Relaxed crystal structures

OsSi7O16 (P1), relaxed in r2SCAN:
{"group": "P1", "cell": {"a": 6.786, "b": 8.898, "c": 7.383, "alpha": 65.34, "beta": 89.54, "gamma": 113.9}, "sites": [["Os", "1a", 1.0618, 0.0312, -0.0275], ["Si", "1a", 0.8654, 0.2653, 0.6267], ["Si", "1a", 0.2229, 0.5224, 0.2357], ["Si", "1a", 0.125, 0.7372, 0.8201], ["Si", "1a", 0.5477, -0.0036, 0.4809], ["Si", "1a", 0.3569, 0.25, 0.1814], ["Si", "1a", 0.6792, 0.4819, 0.7497], ["Si", "1a", 0.6385, 0.7511, 0.335], ["O", "1a", 0.708, 0.0813, 0.6111], ["O", "1a", 0.0075, 0.4376, 0.4099], ["O", "1a", 1.0489, 0.2241, 0.7601], ["O", "1a", 0.726, 0.3194, 0.7433], ["O", "1a", 0.8962, 0.6388, 0.7622], ["O", "1a", 0.3227, 0.8204, 0.63], ["O", "1a", 0.1546, 0.5841, 0.018], ["O", "1a", 0.1416, 0.9111, 0.8498], ["O", "1a", 0.1215, 0.0874, 0.1923], ["O", "1a", 0.4873, 0.3867, 0.9475], ["O", "1a", 0.5033, 0.1602, 0.3133], ["O", "1a", 0.3008, 0.3635, 0.2786], ["O", "1a", 0.4194, 0.6982, 0.2406], ["O", "1a", 0.8499, 0.794, 0.1836], ["O", "1a", 0.593, 0.5732, 0.5498], ["O", "1a", 0.6689, 0.9271, 0.3681]]}

OsSi7O16 (C2), relaxed in r2SCAN:
{"group": "C2", "cell": {"a": 16.837, "b": 6.364, "c": 7.591, "beta": 116.54}, "sites": [["Os", "2a", 0, 0, 0], ["Si", "2b", 0, 0.4882, 0.5], ["Si", "4c", 0.1304, 0.7877, 0.4184], ["Si", "4c", 0.1332, 0.2423, 0.8842], ["Si", "4c", 0.2333, 0.5357, 0.2248], ["O", "4c", 0.0558, 0.6323, 0.4207], ["O", "4c", 0.0654, 0.3398, 0.6762], ["O", "4c", 0.0835, 0.9809, 0.2654], ["O", "4c", 0.0915, 0.0257, 0.9241], ["O", "4c", 0.1516, 0.4055, 0.0609], ["O", "4c", 0.1874, 0.8813, 0.6361], ["O", "4c", 0.1973, 0.6651, 0.3558], ["O", "4c", 0.2269, 0.1927, 0.883]]}

IrSi7O16 (C2), relaxed in r2SCAN:
{"group": "C2", "cell": {"a": 16.817, "b": 6.455, "c": 7.582, "beta": 116.6}, "sites": [["Ir", "2a", 0, 0, 0], ["Si", "2b", 0, 0.4938, 0.5], ["Si", "4c", 0.1307, 0.7821, 0.4162], ["Si", "4c", 0.1333, 0.2422, 0.879], ["Si", "4c", 0.2336, 0.527, 0.2265], ["O", "4c", 0.0526, 0.6359, 0.4122], ["O", "4c", 0.0685, 0.3484, 0.6731], ["O", "4c", 0.0881, 0.032, 0.9121], ["O", "4c", 0.0882, 0.9738, 0.2632], ["O", "4c", 0.1523, 0.3999, 0.0589], ["O", "4c", 0.1873, 0.8736, 0.6349], ["O", "4c", 0.1967, 0.6503, 0.3581], ["O", "4c", 0.2266, 0.1853, 0.8786]]}

ReSi7O16 (P1), relaxed in r2SCAN:
{"group": "P1", "cell": {"a": 6.506, "b": 9.05, "c": 7.62, "alpha": 64.55, "beta": 90.12, "gamma": 110.99}, "sites": [["Re", "1a", 1.0036, 0.0002, -0.0432], ["Si", "1a", 0.8514, 0.2703, 0.5831], ["Si", "1a", 0.248, 0.5282, 0.25], ["Si", "1a", 0.125, 0.7272, 0.8499], ["Si", "1a", 0.4925, 0, 0.4582], ["Si", "1a", 0.3168, 0.2566, 0.1273], ["Si", "1a", 0.7358, 0.4708, 0.7791], ["Si", "1a", 0.6627, 0.7467, 0.3831], ["O", "1a", 0.6706, 0.146, 0.5097], ["O", "1a", 0.0156, 0.4527, 0.398], ["O", "1a", 1.0048, 0.1657, 0.709], ["O", "1a", 0.7262, 0.3162, 0.7222], ["O", "1a", 0.9679, 0.541, 0.852], ["O", "1a", 0.311, 0.8462, 0.6516], ["O", "1a", 0.2502, 0.6804, 0.0378], ["O", "1a", -0.0292, 0.8299, 0.8622], ["O", "1a", 0.0964, 0.1799, 0.0434], ["O", "1a", 0.5274, 0.393, 0.9495], ["O", "1a", 0.3708, 0.0938, 0.287], ["O", "1a", 0.2722, 0.3629, 0.2367], ["O", "1a", 0.4518, 0.615, 0.3415], ["O", "1a", 0.8802, 0.8276, 0.2097], ["O", "1a", 0.7259, 0.639, 0.5887], ["O", "1a", 0.622, 0.9122, 0.3791]]}

TcSi7O16 (P1), relaxed in r2SCAN:
{"group": "P1", "cell": {"a": 7.18, "b": 9.128, "c": 7.124, "alpha": 66.49, "beta": 90.08, "gamma": 117.62}, "sites": [["Tc", "1a", 1.0563, 0.0253, -0.0337], ["Si", "1a", 0.8597, 0.2594, 0.6263], ["Si", "1a", 0.2403, 0.5019, 0.25], ["Si", "1a", 0.1415, 0.7342, 0.8551], ["Si", "1a", 0.522, 0, 0.4877], ["Si", "1a", 0.3678, 0.2452, 0.17], ["Si", "1a", 0.7164, 0.4973, 0.7548], ["Si", "1a", 0.6309, 0.7618, 0.3534], ["O", "1a", 0.651, 0.0726, 0.6476], ["O", "1a", -0.0054, 0.3777, 0.3858], ["O", "1a", 1.0149, 0.2099, 0.7751], ["O", "1a", 0.788, 0.3758, 0.695], ["O", "1a", 0.8912, 0.6053, 0.864], ["O", "1a", 0.2807, 0.8326, 0.6186], ["O", "1a", 0.2361, 0.6154, 0.0108], ["O", "1a", 0.1711, 0.8943, 0.9207], ["O", "1a", 0.1298, 0.0739, 0.2], ["O", "1a", 0.4843, 0.3583, 0.9216], ["O", "1a", 0.5116, 0.1684, 0.3023], ["O", "1a", 0.3401, 0.3746, 0.2548], ["O", "1a", 0.3815, 0.6336, 0.353], ["O", "1a", 0.7716, 0.8305, 0.1282], ["O", "1a", 0.696, 0.6414, 0.548], ["O", "1a", 0.6461, 0.9315, 0.3874]]}

TcSi7O16 (P1), relaxed in r2SCAN0:
{"group": "P1", "cell": {"a": 7.034, "b": 9.006, "c": 7.105, "alpha": 66.27, "beta": 90.67, "gamma": 114.4}, "sites": [["Tc", "1a", 0.9928, 0.0034, -0.0516], ["Si", "1a", 0.8431, 0.2676, 0.6112], ["Si", "1a", 0.2235, 0.5045, 0.2581], ["Si", "1a", 0.1429, 0.7288, 0.832], ["Si", "1a", 0.5292, 0, 0.4682], ["Si", "1a", 0.3622, 0.2563, 0.1471], ["Si", "1a", 0.7208, 0.4942, 0.7519], ["Si", "1a", 0.6272, 0.7455, 0.3564], ["O", "1a", 0.6967, 0.0783, 0.602], ["O", "1a", -0.0118, 0.4177, 0.3871], ["O", "1a", 0.9917, 0.2278, 0.7818], ["O", "1a", 0.6943, 0.3387, 0.6813], ["O", "1a", 0.945, 0.5591, 0.8257], ["O", "1a", 0.3184, 0.8299, 0.6235], ["O", "1a", 0.2465, 0.6562, 0.03], ["O", "1a", 0.068, 0.8716, 0.8427], ["O", "1a", 0.1774, 0.1016, 0.1034], ["O", "1a", 0.5286, 0.413, 0.9375], ["O", "1a", 0.4826, 0.1622, 0.3121], ["O", "1a", 0.2626, 0.3453, 0.2463], ["O", "1a", 0.3907, 0.5981, 0.3786], ["O", "1a", 0.7708, 0.7874, 0.1492], ["O", "1a", 0.7185, 0.6659, 0.5613], ["O", "1a", 0.6287, 0.9309, 0.3369]]}

PdSi7O16 (C2), relaxed in r2SCAN:
{"group": "C2", "cell": {"a": 10.63, "b": 12.772, "c": 7.523, "beta": 134.78}, "sites": [["Pd", "2a", 0, 0, 0], ["Si", "2a", 0, 0.5071, 0], ["Si", "2b", 0, 0.2593, 0.5], ["Si", "2b", 0, 0.7597, 0.5], ["Si", "4c", 0.2353, 0.6276, 0.9815], ["Si", "4c", 0.2462, 0.8926, 0.5106], ["O", "4c", 0.0596, 0.5845, 0.902], ["O", "4c", 0.0763, 0.8248, 0.4067], ["O", "4c", 0.1219, 0.3281, 0.4883], ["O", "4c", 0.1343, 0.1909, 0.7562], ["O", "4c", 0.1574, 0.4298, 0.2135], ["O", "4c", 0.1629, 0.0213, 0.9789], ["O", "4c", 0.1684, 0.6947, 0.7456], ["O", "4c", 0.1876, 0.0007, 0.3564]]}

PtSi7O16 (C2), relaxed in r2SCAN:
{"group": "C2", "cell": {"a": 10.659, "b": 12.649, "c": 7.545, "beta": 134.76}, "sites": [["Pt", "2a", 0, 0, 0], ["Si", "2a", 0, 0.5036, 0], ["Si", "2b", 0, 0.2564, 0.5], ["Si", "2b", 0, 0.757, 0.5], ["Si", "4c", 0.2349, 0.6247, 0.9813], ["Si", "4c", 0.2454, 0.8905, 0.5091], ["O", "4c", 0.0606, 0.5818, 0.9042], ["O", "4c", 0.076, 0.8221, 0.4065], ["O", "4c", 0.1246, 0.3258, 0.494], ["O", "4c", 0.1314, 0.187, 0.7555], ["O", "4c", 0.1563, 0.4257, 0.2136], ["O", "4c", 0.1649, 0.0167, 0.984], ["O", "4c", 0.1681, 0.6915, 0.7454], ["O", "4c", 0.1862, 0.0007, 0.3588]]}

PtSi7O16 (C2), relaxed in r2SCAN:
{"group": "C2", "cell": {"a": 16.861, "b": 6.295, "c": 7.592, "beta": 116.85}, "sites": [["Pt", "2a", 0, 0.972, 0], ["Si", "2b", 0, 0.4997, 0.5], ["Si", "4c", 0.1298, 0.1941, 0.4194], ["Si", "4c", 0.1338, 0.749, 0.8866], ["Si", "4c", 0.2317, 0.4446, 0.2215], ["O", "4c", 0.0562, 0.3535, 0.4219], ["O", "4c", 0.0652, 0.6488, 0.6778], ["O", "4c", 0.081, 0.9972, 0.267], ["O", "4c", 0.0965, 0.9724, 0.9268], ["O", "4c", 0.1501, 0.581, 0.0616], ["O", "4c", 0.1875, 0.0962, 0.6349], ["O", "4c", 0.1954, 0.3134, 0.3516], ["O", "4c", 0.2286, 0.7878, 0.8867]]}

NbSi7O16 (P1), relaxed in r2SCAN:
{"group": "P1", "cell": {"a": 7.514, "b": 8.61, "c": 7.331, "alpha": 65.98, "beta": 89.44, "gamma": 115.39}, "sites": [["Nb", "1a", 1.0244, -0.0019, 0.003], ["Si", "1a", 0.8589, 0.2514, 0.6242], ["Si", "1a", 0.2175, 0.4965, 0.2356], ["Si", "1a", 0.1337, 0.758, 0.825], ["Si", "1a", 0.516, 0, 0.5], ["Si", "1a", 0.3922, 0.2446, 0.1602], ["Si", "1a", 0.7209, 0.5024, 0.7404], ["Si", "1a", 0.5932, 0.7428, 0.3674], ["O", "1a", 0.6625, 0.0596, 0.6458], ["O", "1a", 0.0131, 0.3413, 0.4105], ["O", "1a", 0.9607, 0.1882, 0.8149], ["O", "1a", 0.7934, 0.4053, 0.6292], ["O", "1a", 0.9122, 0.6468, 0.7907], ["O", "1a", 0.3039, 0.8129, 0.6411], ["O", "1a", 0.16, 0.628, 0.0434], ["O", "1a", 0.1642, 0.9584, 0.8203], ["O", "1a", 0.2062, 0.0471, 0.1778], ["O", "1a", 0.5557, 0.3416, 0.9513], ["O", "1a", 0.4904, 0.1864, 0.3559], ["O", "1a", 0.3121, 0.3906, 0.1602], ["O", "1a", 0.3773, 0.6244, 0.3273], ["O", "1a", 0.7725, 0.8004, 0.1914], ["O", "1a", 0.6164, 0.6172, 0.5907], ["O", "1a", 0.6111, 0.9406, 0.3572]]}

AuSi7O16 (C2), relaxed in r2SCAN:
{"group": "C2", "cell": {"a": 16.81, "b": 6.126, "c": 7.603, "beta": 116.89}, "sites": [["Au", "2a", 0, 0, 0], ["Si", "2b", 0, 0.4825, 0.5], ["Si", "4c", 0.1287, 0.7974, 0.8412], ["Si", "4c", 0.1336, 0.2262, 0.3819], ["Si", "4c", 0.2294, 0.5339, 0.2407], ["O", "4c", 0.0537, 0.6327, 0.6924], ["O", "4c", 0.0671, 0.3271, 0.4596], ["O", "4c", 0.0846, 0.0115, 0.8908], ["O", "4c", 0.096, 0.9942, 0.2674], ["O", "4c", 0.1461, 0.3958, 0.2333], ["O", "4c", 0.1899, 0.8781, 0.7411], ["O", "4c", 0.1932, 0.6756, 0.043], ["O", "4c", 0.2305, 0.1874, 0.5657]]}

IrSi7O16 (C2), relaxed in r2SCAN0:
{"group": "C2", "cell": {"a": 16.781, "b": 6.44, "c": 7.563, "beta": 116.61}, "sites": [["Ir", "2a", 0, 0.0004, 0], ["Si", "2b", 0, 0.4941, 0.5], ["Si", "4c", 0.1304, 0.7821, 0.4152], ["Si", "4c", 0.1329, 0.2421, 0.8783], ["Si", "4c", 0.2336, 0.5267, 0.2269], ["O", "4c", 0.0534, 0.6361, 0.4153], ["O", "4c", 0.0675, 0.3493, 0.6741], ["O", "4c", 0.0877, 0.0341, 0.9134], ["O", "4c", 0.0871, 0.972, 0.2618], ["O", "4c", 0.1535, 0.3996, 0.0581], ["O", "4c", 0.1881, 0.874, 0.6322], ["O", "4c", 0.1951, 0.6502, 0.3543], ["O", "4c", 0.225, 0.1838, 0.8749]]}

PdSi7O16 (C2), relaxed in r2SCAN0:
{"group": "C2", "cell": {"a": 10.593, "b": 12.765, "c": 7.502, "beta": 134.78}, "sites": [["Pd", "2a", 0, -0.0005, 0], ["Si", "2a", 0, 0.5077, 0], ["Si", "2b", 0, 0.2593, 0.5], ["Si", "2b", 0, 0.7596, 0.5], ["Si", "4c", 0.2365, 0.6281, 0.9828], ["Si", "4c", 0.2468, 0.8921, 0.5108], ["O", "4c", 0.063, 0.5845, 0.9073], ["O", "4c", 0.0783, 0.8247, 0.4104], ["O", "4c", 0.1227, 0.3279, 0.4902], ["O", "4c", 0.133, 0.1915, 0.7559], ["O", "4c", 0.1555, 0.4308, 0.215], ["O", "4c", 0.1617, 0.0228, 0.9797], ["O", "4c", 0.1669, 0.6949, 0.7459], ["O", "4c", 0.1848, -0.0015, 0.3513]]}
